Relaxed structures: Pmc21 AlInN2(100) [wurtzite (11-20)] on F-43m BeTe(110)

3 cells of AlInN2(100) on 4 of BeTe(110), with [010] along [001]; the film is strained by −0.9% and −2.0% in the plane and +1.3% along its normal. The learned potential PET-MAD placed the film on the substrate, for up to three pairs of terminations. DFT then relaxed up to 6 Å on each side of the interface, with the rest of the substrate held and the rest of the film rigid, and the same atoms of each slab alone.

The interface (36 Al, 40 Be, 36 In, 72 N and 40 Te atoms), relaxed in r2SCAN+rVV10:
224
Lattice="0 5.6448 0 -15.966 0 0 0 0 51.84" pbc="T T F"
Te -15.961 1.301 6.695
Te -11.969 1.301 6.695
Te -7.978 1.301 6.695
Te -3.986 1.301 6.695
Be -13.965 2.413 7.336
Be -9.974 2.413 7.336
Be -5.982 2.413 7.336
Be -1.99 2.413 7.336
Be -15.964 0.013 8.776
Be -11.972 0.013 8.776
Be -7.981 0.013 8.776
Be -3.989 0.013 8.776
Te -13.968 4.237 8.859
Te -9.976 4.237 8.859
Te -5.985 4.237 8.859
Te -1.993 4.237 8.859
Te -15.964 1.399 10.823
Te -11.973 1.399 10.823
Te -7.981 1.399 10.823
Te -3.989 1.399 10.823
Be -13.968 2.812 10.849
Be -9.977 2.812 10.849
Be -5.985 2.812 10.849
Be -1.994 2.812 10.849
Be -11.975 0 12.82
Be -7.983 0 12.82
Be -3.991 0 12.82
Be 0 0 12.82
Te -13.97 4.234 12.82
Te -9.979 4.234 12.82
Te -5.987 4.234 12.82
Te -1.996 4.234 12.82
Te -11.975 1.411 14.815
Te -7.983 1.411 14.815
Te -3.991 1.411 14.815
Te 0 1.411 14.815
Be -13.97 2.822 14.815
Be -9.979 2.822 14.815
Be -5.987 2.822 14.815
Be -1.996 2.822 14.815
Be -11.975 0 16.811
Be -7.983 0 16.811
Be -3.991 0 16.811
Be 0 0 16.811
Te -13.97 4.234 16.811
Te -9.979 4.234 16.811
Te -5.987 4.234 16.811
Te -1.996 4.234 16.811
Te -11.975 1.411 18.807
Te -7.983 1.411 18.807
Te -3.991 1.411 18.807
Te 0 1.411 18.807
Be -13.97 2.822 18.807
Be -9.979 2.822 18.807
Be -5.987 2.822 18.807
Be -1.996 2.822 18.807
Te -14.01 4.214 20.73
Te -9.963 4.243 20.723
Be -11.985 5.572 20.713
Be -7.95 0.038 20.828
Te -5.955 4.274 20.792
Be -0.031 5.641 20.832
Be -3.99 0.072 20.9
Te -2.014 4.254 20.87
Be -9.972 2.646 22.52
Be -14.039 2.65 22.568
Te -12.007 1.303 22.665
Te -7.958 1.397 22.83
Be -6.058 2.895 22.773
Te -0.06 1.341 22.934
Be -1.95 2.844 22.854
Te -3.965 1.529 23.021
Te -14.022 4.104 24.421
Te -9.883 4.061 24.455
Be -12.001 5.329 24.496
Te -6.077 4.508 24.725
Te -1.796 4.292 25.126
Be -15.529 0.132 25.293
Be -4.334 0.323 25.299
Be -10.443 0.234 25.792
In -12.74 0.631 26.682
In -7.556 0.622 26.733
N -15.045 0.707 26.724
N -4.211 0.903 26.782
In -2.075 1.079 26.82
In -14.903 2.849 26.755
In -5.064 2.904 26.78
N -1.343 3.083 26.802
In -10.382 2.84 26.918
N -9.674 0.784 26.992
N -7.034 2.526 27.242
N -12.486 2.665 27.227
N -3.999 3.927 28.348
N -6.68 5.288 28.431
Al -4.831 5.617 28.423
N -1.406 5.576 28.444
N -9.422 3.886 28.501
Al -2.142 3.865 28.462
N -14.719 3.955 28.53
N -12.058 5.387 28.529
Al -15.498 5.63 28.469
Al -7.558 3.626 28.568
Al -10.203 5.569 28.602
Al -12.843 3.721 28.666
N -15.031 0.808 30.136
In -7.462 0.836 30.065
N -4.379 0.806 30.111
In -12.852 0.872 30.125
In -4.862 2.933 30.095
N -1.717 3.012 30.123
N -9.651 0.783 30.186
In -2.22 0.911 30.164
In -15.52 2.891 30.167
In -10.183 2.85 30.198
N -12.341 2.923 30.288
N -7.017 2.925 30.257
Al -12.86 3.809 31.824
Al -7.538 3.809 31.824
Al -2.216 3.809 31.824
N -14.73 3.948 31.824
N -9.409 3.948 31.824
N -4.087 3.948 31.824
N -12.071 5.496 31.824
N -6.749 5.496 31.824
N -1.427 5.496 31.824
Al -15.522 5.635 31.824
Al -10.2 5.635 31.824
Al -4.878 5.635 31.824
N -15.013 0.811 33.489
N -9.691 0.811 33.489
N -4.369 0.811 33.489
In -12.845 0.901 33.49
In -7.523 0.901 33.49
In -2.201 0.901 33.49
In -15.506 2.899 33.489
In -10.184 2.899 33.489
In -4.862 2.899 33.489
N -12.351 2.989 33.489
N -7.029 2.989 33.489
N -1.707 2.989 33.489
Al -12.86 3.809 35.154
Al -7.538 3.809 35.154
Al -2.216 3.809 35.154
N -14.73 3.948 35.155
N -9.409 3.948 35.155
N -4.087 3.948 35.155
N -12.071 5.496 35.155
N -6.749 5.496 35.155
N -1.427 5.496 35.155
Al -15.522 5.635 35.154
Al -10.2 5.635 35.154
Al -4.878 5.635 35.154
N -15.013 0.811 36.82
N -9.691 0.811 36.82
N -4.369 0.811 36.82
In -12.845 0.901 36.821
In -7.523 0.901 36.821
In -2.201 0.901 36.821
In -15.506 2.899 36.82
In -10.184 2.899 36.82
In -4.862 2.899 36.82
N -12.351 2.989 36.819
N -7.029 2.989 36.819
N -1.707 2.989 36.819
Al -12.86 3.809 38.485
Al -7.538 3.809 38.485
Al -2.216 3.809 38.485
N -14.73 3.948 38.485
N -9.409 3.948 38.485
N -4.087 3.948 38.485
N -12.071 5.496 38.485
N -6.749 5.496 38.485
N -1.427 5.496 38.485
Al -15.522 5.635 38.485
Al -10.2 5.635 38.485
Al -4.878 5.635 38.485
N -15.013 0.811 40.151
N -9.691 0.811 40.151
N -4.369 0.811 40.151
In -12.845 0.901 40.151
In -7.523 0.901 40.151
In -2.201 0.901 40.151
In -15.506 2.899 40.151
In -10.184 2.899 40.151
In -4.862 2.899 40.151
N -12.351 2.989 40.15
N -7.029 2.989 40.15
N -1.707 2.989 40.15
Al -12.853 3.824 41.785
Al -7.531 3.824 41.785
Al -2.209 3.824 41.785
N -14.728 3.922 41.831
N -9.406 3.922 41.831
N -4.084 3.922 41.831
N -12.068 5.522 41.83
N -6.746 5.522 41.83
N -1.424 5.522 41.83
Al -15.515 5.62 41.784
Al -10.193 5.62 41.784
Al -4.871 5.62 41.784
N -14.977 0.81 43.434
N -9.655 0.81 43.434
N -4.333 0.81 43.434
N -12.316 2.988 43.435
N -6.994 2.988 43.435
N -1.672 2.988 43.435
In -12.815 0.935 43.553
In -7.493 0.935 43.553
In -2.171 0.935 43.553
In -15.477 2.863 43.554
In -10.155 2.863 43.554
In -4.833 2.863 43.554
Al -12.916 4.019 44.868
Al -7.594 4.019 44.868
Al -2.272 4.019 44.868
Al -15.577 5.424 44.865
Al -10.255 5.424 44.865
Al -4.933 5.424 44.865
N -14.661 3.923 45.188
N -9.339 3.923 45.188
N -4.017 3.923 45.188
N -12 5.522 45.188
N -6.678 5.522 45.188
N -1.356 5.522 45.188

The strained slab of Pmc21 AlInN2(100) [wurtzite (11-20)] alone (36 Al, 36 In and 72 N atoms), relaxed in r2SCAN+rVV10:
144
Lattice="0 5.6448 0 -15.966 0 0 0 0 32" pbc="T T F"
N -14.984 0.824 6.855
N -9.662 0.824 6.855
N -4.34 0.824 6.855
In -12.917 0.943 6.861
In -7.595 0.944 6.861
In -2.273 0.944 6.861
In -15.577 2.823 6.862
In -10.256 2.823 6.862
In -4.933 2.823 6.861
N -12.323 2.942 6.856
N -7.001 2.942 6.856
N -1.679 2.942 6.856
Al -12.844 3.78 8.448
Al -7.522 3.78 8.448
Al -2.2 3.78 8.448
N -14.711 3.943 8.429
N -9.389 3.943 8.429
N -4.067 3.944 8.429
N -12.05 5.469 8.429
N -6.728 5.469 8.429
N -1.406 5.469 8.429
Al -15.505 5.632 8.448
Al -10.183 5.632 8.448
Al -4.861 5.632 8.448
N -15.024 0.798 10.137
N -9.702 0.798 10.137
N -4.38 0.798 10.137
In -12.855 0.878 10.113
In -7.533 0.878 10.113
In -2.211 0.878 10.113
In -15.516 2.89 10.114
In -10.193 2.89 10.114
In -4.872 2.89 10.114
N -12.362 2.97 10.137
N -7.04 2.97 10.137
N -1.718 2.97 10.137
Al -12.864 3.793 11.783
Al -7.542 3.793 11.783
Al -2.22 3.793 11.783
N -14.735 3.933 11.784
N -9.413 3.933 11.784
N -4.091 3.933 11.784
N -12.076 5.481 11.783
N -6.754 5.481 11.783
N -1.432 5.481 11.783
Al -15.527 5.62 11.783
Al -10.205 5.62 11.783
Al -4.883 5.62 11.783
N -15.018 0.796 13.449
N -9.696 0.796 13.449
N -4.374 0.796 13.449
In -12.85 0.886 13.449
In -7.528 0.886 13.449
In -2.206 0.886 13.449
In -15.511 2.884 13.449
In -10.189 2.884 13.449
In -4.867 2.884 13.449
N -12.356 2.974 13.448
N -7.034 2.974 13.448
N -1.712 2.974 13.448
Al -12.864 3.793 15.114
Al -7.542 3.793 15.114
Al -2.22 3.793 15.114
N -14.735 3.933 15.114
N -9.413 3.933 15.114
N -4.091 3.933 15.114
N -12.076 5.481 15.114
N -6.754 5.481 15.114
N -1.432 5.481 15.114
Al -15.527 5.62 15.114
Al -10.205 5.62 15.114
Al -4.883 5.62 15.114
N -15.018 0.796 16.779
N -9.696 0.796 16.779
N -4.374 0.796 16.779
In -12.85 0.886 16.78
In -7.528 0.886 16.78
In -2.206 0.886 16.78
In -15.511 2.884 16.779
In -10.189 2.884 16.779
In -4.867 2.884 16.779
N -12.356 2.974 16.779
N -7.034 2.974 16.779
N -1.712 2.974 16.779
Al -12.864 3.793 18.444
Al -7.542 3.793 18.444
Al -2.22 3.793 18.444
N -14.735 3.933 18.445
N -9.413 3.933 18.445
N -4.091 3.933 18.445
N -12.076 5.481 18.445
N -6.754 5.481 18.445
N -1.432 5.481 18.445
Al -15.527 5.62 18.444
Al -10.205 5.62 18.444
Al -4.883 5.62 18.444
N -15.018 0.796 20.11
N -9.696 0.796 20.11
N -4.374 0.796 20.11
In -12.85 0.886 20.11
In -7.528 0.886 20.11
In -2.206 0.886 20.11
In -15.511 2.884 20.11
In -10.189 2.884 20.11
In -4.867 2.884 20.11
N -12.356 2.974 20.109
N -7.034 2.974 20.109
N -1.712 2.974 20.109
Al -12.858 3.808 21.744
Al -7.536 3.808 21.744
Al -2.214 3.808 21.744
Al -15.519 5.605 21.743
Al -10.197 5.605 21.743
Al -4.875 5.605 21.743
N -14.733 3.907 21.791
N -9.411 3.907 21.791
N -4.089 3.907 21.791
N -12.073 5.507 21.79
N -6.751 5.507 21.79
N -1.429 5.507 21.79
N -14.982 0.795 23.393
N -9.66 0.795 23.393
N -4.338 0.795 23.393
N -12.321 2.973 23.395
N -6.999 2.973 23.395
N -1.677 2.973 23.395
In -12.819 0.92 23.512
In -7.497 0.92 23.512
In -2.175 0.92 23.512
In -15.481 2.847 23.514
In -10.159 2.847 23.514
In -4.837 2.847 23.514
Al -12.921 4.004 24.827
Al -7.599 4.004 24.827
Al -2.277 4.004 24.827
Al -15.582 5.409 24.824
Al -10.26 5.409 24.824
Al -4.938 5.409 24.824
N -14.666 3.908 25.147
N -9.344 3.908 25.147
N -4.022 3.908 25.147
N -12.005 5.506 25.147
N -6.683 5.506 25.147
N -1.361 5.506 25.147

The interface (36 Al, 40 Be, 36 In, 72 N and 40 Te atoms), relaxed in r2SCAN+rVV10:
224
Lattice="0 5.6448 0 -15.966 0 0 0 0 51.2" pbc="T T F"
Te -15.961 1.301 6.581
Te -11.969 1.301 6.581
Te -7.978 1.301 6.581
Te -3.986 1.301 6.581
Be -13.965 2.413 7.223
Be -9.974 2.413 7.223
Be -5.982 2.413 7.223
Be -1.99 2.413 7.223
Be -15.964 0.013 8.663
Be -11.972 0.013 8.663
Be -7.981 0.013 8.663
Be -3.989 0.013 8.663
Te -13.968 4.237 8.745
Te -9.976 4.237 8.745
Te -5.985 4.237 8.745
Te -1.993 4.237 8.745
Te -15.964 1.399 10.71
Te -11.973 1.399 10.71
Te -7.981 1.399 10.71
Te -3.989 1.399 10.71
Be -13.968 2.812 10.736
Be -9.977 2.812 10.736
Be -5.985 2.812 10.736
Be -1.994 2.812 10.736
Be -11.975 0 12.706
Be -7.983 0 12.706
Be -3.991 0 12.706
Be 0 0 12.706
Te -13.97 4.234 12.706
Te -9.979 4.234 12.706
Te -5.987 4.234 12.706
Te -1.996 4.234 12.706
Te -11.975 1.411 14.702
Te -7.983 1.411 14.702
Te -3.991 1.411 14.702
Te 0 1.411 14.702
Be -13.97 2.822 14.702
Be -9.979 2.822 14.702
Be -5.987 2.822 14.702
Be -1.996 2.822 14.702
Be -11.975 0 16.698
Be -7.983 0 16.698
Be -3.991 0 16.698
Be 0 0 16.698
Te -13.97 4.234 16.698
Te -9.979 4.234 16.698
Te -5.987 4.234 16.698
Te -1.996 4.234 16.698
Te -11.975 1.411 18.694
Te -7.983 1.411 18.694
Te -3.991 1.411 18.694
Te 0 1.411 18.694
Be -13.97 2.822 18.694
Be -9.979 2.822 18.694
Be -5.987 2.822 18.694
Be -1.996 2.822 18.694
Te -5.961 4.24 20.608
Be -7.993 5.53 20.571
Be -11.989 0.026 20.725
Be -3.976 0.017 20.702
Te -10.006 4.225 20.665
Te -13.965 4.252 20.701
Te -2.008 4.254 20.709
Be 0 0.056 20.762
Be -6.034 2.719 22.437
Te -8.002 1.33 22.471
Be -9.952 2.741 22.563
Te -4.043 1.381 22.749
Te -0.014 1.564 22.739
Be -13.912 2.873 22.73
Be -2.054 2.898 22.745
Te -11.914 1.391 22.772
Te -6.268 3.975 24.443
Te -13.881 4.508 24.561
Be -4.784 0.061 24.722
Be -7.607 0.657 24.683
Te -1.931 4.364 24.711
Be -0.035 0.188 24.793
Te -9.979 3.783 24.753
Be -11.529 5.619 24.915
N -7.835 1.41 26.075
N -5.122 0.542 26.231
N -10.839 0.557 26.327
N -15.963 0.768 26.328
Al -6.127 2.087 26.433
N -2.682 2.001 26.507
N -13.278 2.055 26.464
Al -9.068 0.157 26.574
Al -14.161 0.526 26.617
Al -11.531 2.243 26.575
Al -0.944 2.328 26.566
Al -3.349 0.399 26.68
In -8.821 2.981 27.932
In -6.191 5.119 27.877
N -5.785 3 28.033
In -14.193 3.132 27.983
In -3.558 3.091 28.015
In -11.606 5.119 28.046
In -0.821 5.208 27.971
N -0.372 3.136 28.148
N -8.376 5.059 28.125
N -10.958 3.062 28.151
N -3.004 5.12 28.216
N -13.732 5.202 28.171
N -5.463 0.47 29.646
Al -8.902 0.326 29.74
N -10.759 0.503 29.701
N -0.13 0.552 29.722
N -8.107 2.019 29.675
N -13.416 2.096 29.723
N -2.805 2.067 29.736
Al -11.556 2.197 29.75
Al -6.236 2.175 29.72
Al -0.93 2.236 29.74
Al -14.229 0.419 29.775
Al -3.574 0.373 29.764
N -11.06 3.022 31.388
N -5.738 3.022 31.388
N -0.416 3.022 31.388
In -14.215 3.111 31.388
In -8.893 3.111 31.388
In -3.571 3.111 31.388
In -11.554 5.11 31.388
In -6.232 5.11 31.388
In -0.91 5.11 31.388
N -13.721 5.2 31.387
N -8.399 5.2 31.387
N -3.077 5.2 31.387
Al -14.229 0.375 33.053
Al -8.907 0.375 33.053
Al -3.585 0.375 33.053
N -10.778 0.514 33.053
N -5.456 0.514 33.053
N -0.134 0.514 33.053
N -13.44 2.062 33.053
N -8.118 2.062 33.053
N -2.796 2.062 33.053
Al -11.57 2.201 33.053
Al -6.248 2.201 33.053
Al -0.926 2.201 33.053
N -11.06 3.022 34.718
N -5.738 3.022 34.718
N -0.416 3.022 34.718
In -14.215 3.111 34.719
In -8.893 3.111 34.719
In -3.571 3.111 34.719
In -11.554 5.11 34.718
In -6.232 5.11 34.718
In -0.91 5.11 34.718
N -13.721 5.2 34.718
N -8.399 5.2 34.718
N -3.077 5.2 34.718
Al -14.229 0.375 36.383
Al -8.907 0.375 36.383
Al -3.585 0.375 36.383
N -10.778 0.514 36.384
N -5.456 0.514 36.384
N -0.134 0.514 36.384
N -13.44 2.062 36.384
N -8.118 2.062 36.384
N -2.796 2.062 36.384
Al -11.57 2.201 36.383
Al -6.248 2.201 36.383
Al -0.926 2.201 36.383
N -11.06 3.022 38.049
N -5.738 3.022 38.049
N -0.416 3.022 38.049
In -14.215 3.111 38.05
In -8.893 3.111 38.05
In -3.571 3.111 38.05
In -11.554 5.11 38.049
In -6.232 5.11 38.049
In -0.91 5.11 38.049
N -13.721 5.2 38.048
N -8.399 5.2 38.048
N -3.077 5.2 38.048
Al -14.229 0.375 39.714
Al -8.907 0.375 39.714
Al -3.585 0.375 39.714
N -10.778 0.514 39.714
N -5.456 0.514 39.714
N -0.134 0.514 39.714
N -13.44 2.062 39.714
N -8.118 2.062 39.714
N -2.796 2.062 39.714
Al -11.57 2.201 39.714
Al -6.248 2.201 39.714
Al -0.926 2.201 39.714
N -11.064 3.023 41.366
N -5.742 3.023 41.366
N -0.42 3.023 41.366
In -14.217 3.111 41.373
In -8.895 3.111 41.373
In -3.573 3.111 41.373
In -11.556 5.107 41.371
In -6.234 5.107 41.371
In -0.912 5.107 41.371
N -13.724 5.197 41.365
N -8.402 5.197 41.365
N -3.08 5.197 41.365
Al -14.211 0.365 43.044
Al -8.889 0.365 43.044
Al -3.567 0.365 43.044
Al -11.55 2.206 43.046
Al -6.228 2.206 43.046
Al -0.906 2.206 43.046
N -10.759 0.515 43.06
N -5.437 0.515 43.06
N -0.115 0.515 43.06
N -13.42 2.057 43.061
N -8.098 2.057 43.061
N -2.776 2.057 43.061
N -11.029 3.035 44.643
N -5.707 3.035 44.643
N -0.385 3.035 44.643
In -14.293 3.186 44.617
In -8.971 3.186 44.617
In -3.649 3.186 44.617
In -11.631 5.027 44.613
In -6.309 5.027 44.613
In -0.987 5.027 44.613
N -13.688 5.18 44.64
N -8.366 5.18 44.64
N -3.044 5.18 44.64

The strained slab of Pmc21 AlInN2(100) [wurtzite (11-20)] alone (36 Al, 36 In and 72 N atoms), relaxed in r2SCAN+rVV10:
144
Lattice="0 5.6448 0 -15.966 0 0 0 0 32" pbc="T T F"
N -10.713 0.49 6.839
N -5.391 0.49 6.839
N -0.069 0.49 6.839
N -13.374 2.094 6.84
N -8.052 2.094 6.84
N -2.73 2.094 6.84
Al -14.288 0.589 7.159
Al -8.966 0.589 7.158
Al -3.644 0.589 7.158
Al -11.627 1.994 7.159
Al -6.305 1.994 7.159
Al -0.983 1.994 7.159
In -14.184 3.15 8.484
In -8.862 3.149 8.484
In -3.54 3.15 8.484
In -11.523 5.079 8.484
In -6.201 5.079 8.484
In -0.879 5.079 8.484
N -11.025 3.018 8.604
N -5.703 3.018 8.604
N -0.381 3.018 8.604
N -13.686 5.211 8.603
N -8.364 5.211 8.603
N -3.042 5.211 8.603
N -10.772 0.494 10.209
N -5.45 0.494 10.209
N -0.128 0.494 10.209
N -13.433 2.09 10.209
N -8.111 2.09 10.209
N -2.789 2.09 10.209
Al -14.221 0.395 10.253
Al -8.899 0.395 10.253
Al -3.577 0.395 10.253
Al -11.56 2.188 10.253
Al -6.238 2.188 10.253
Al -0.916 2.188 10.253
N -11.058 3.025 11.891
N -5.736 3.025 11.891
N -0.414 3.025 11.891
In -14.212 3.115 11.892
In -8.89 3.115 11.892
In -3.568 3.115 11.892
In -11.551 5.113 11.891
In -6.229 5.113 11.891
In -0.907 5.113 11.891
N -13.718 5.203 11.891
N -8.396 5.203 11.891
N -3.074 5.203 11.891
Al -14.226 0.378 13.556
Al -8.904 0.378 13.556
Al -3.582 0.378 13.556
N -10.775 0.518 13.557
N -5.453 0.518 13.557
N -0.131 0.518 13.557
N -13.438 2.066 13.557
N -8.116 2.066 13.557
N -2.794 2.066 13.557
Al -11.567 2.205 13.556
Al -6.245 2.205 13.556
Al -0.923 2.205 13.556
N -11.058 3.025 15.222
N -5.736 3.025 15.222
N -0.414 3.025 15.222
In -14.212 3.115 15.223
In -8.89 3.115 15.223
In -3.568 3.115 15.223
In -11.551 5.113 15.222
In -6.229 5.113 15.222
In -0.907 5.113 15.222
N -13.718 5.203 15.221
N -8.396 5.203 15.221
N -3.074 5.203 15.221
Al -14.226 0.378 16.887
Al -8.904 0.378 16.887
Al -3.582 0.378 16.887
N -10.775 0.518 16.887
N -5.453 0.518 16.887
N -0.131 0.518 16.887
N -13.438 2.066 16.887
N -8.116 2.066 16.887
N -2.794 2.066 16.887
Al -11.567 2.205 16.887
Al -6.245 2.205 16.887
Al -0.923 2.205 16.887
N -11.058 3.025 18.553
N -5.736 3.025 18.553
N -0.414 3.025 18.553
In -14.212 3.115 18.553
In -8.89 3.115 18.553
In -3.568 3.115 18.553
In -11.551 5.113 18.552
In -6.229 5.113 18.552
In -0.907 5.113 18.552
N -13.718 5.203 18.552
N -8.396 5.203 18.552
N -3.074 5.203 18.552
Al -14.226 0.378 20.218
Al -8.904 0.378 20.218
Al -3.582 0.378 20.218
N -10.775 0.518 20.218
N -5.453 0.518 20.218
N -0.131 0.518 20.218
N -13.438 2.066 20.218
N -8.116 2.066 20.218
N -2.794 2.066 20.218
Al -11.567 2.205 20.218
Al -6.245 2.205 20.218
Al -0.923 2.205 20.218
N -11.061 3.027 21.869
N -5.739 3.027 21.869
N -0.417 3.027 21.869
In -14.214 3.115 21.877
In -8.892 3.115 21.877
In -3.57 3.115 21.877
In -11.553 5.111 21.874
In -6.231 5.111 21.874
In -0.909 5.111 21.874
N -13.721 5.2 21.868
N -8.399 5.2 21.868
N -3.077 5.2 21.868
Al -14.208 0.369 23.548
Al -8.886 0.369 23.548
Al -3.564 0.369 23.548
Al -11.547 2.21 23.549
Al -6.225 2.21 23.549
Al -0.903 2.21 23.549
N -10.757 0.518 23.564
N -5.435 0.518 23.564
N -0.113 0.518 23.564
N -13.418 2.06 23.564
N -8.096 2.06 23.564
N -2.773 2.06 23.564
N -11.026 3.038 25.147
N -5.704 3.038 25.147
N -0.382 3.038 25.147
In -14.29 3.19 25.12
In -8.968 3.19 25.12
In -3.646 3.19 25.12
In -11.629 5.03 25.116
In -6.306 5.03 25.116
In -0.984 5.03 25.116
N -13.685 5.183 25.144
N -8.363 5.183 25.144
N -3.041 5.183 25.144
